Relaxed surfaces of Ru3Rh (C2/m)

Miller indices refer to the conventional cell with roughly a = 4.7 Å, b = 8.1 Å, c = 17.1 Å, beta = 90.0°. A slab's termination, or an adsorbate's site, needn't be the most stable one. Unless it was free, the lattice is the bulk crystal's, which may come from another functional.

A (001) slab (6 Rh and 18 Ru atoms), relaxed in r2SCAN:
24
Lattice="4.6842 0 0 2.3443 4.0554 0 0 0 29.3286" pbc="T T F"
Rh 2.735 0.672 7.227
Rh 5.078 2.024 7.227
Ru 2.738 3.372 7.292
Ru 4.3 0.666 9.347
Ru 1.958 2.026 9.343
Ru 4.294 3.374 9.343
Ru 2.732 0.667 11.439
Ru 5.084 2.024 11.439
Ru 2.741 3.368 11.452
Rh 4.295 0.674 13.571
Ru 1.953 2.015 13.574
Ru 4.306 3.373 13.574
Ru 2.727 0.674 15.755
Ru 5.08 2.032 15.755
Rh 2.738 3.374 15.758
Ru 4.292 0.679 17.876
Ru 1.949 2.023 17.89
Ru 4.301 3.381 17.89
Ru 2.739 0.673 19.986
Ru 5.075 2.021 19.986
Ru 2.733 3.382 19.982
Ru 4.295 0.675 22.037
Rh 1.955 2.023 22.102
Rh 4.299 3.376 22.102
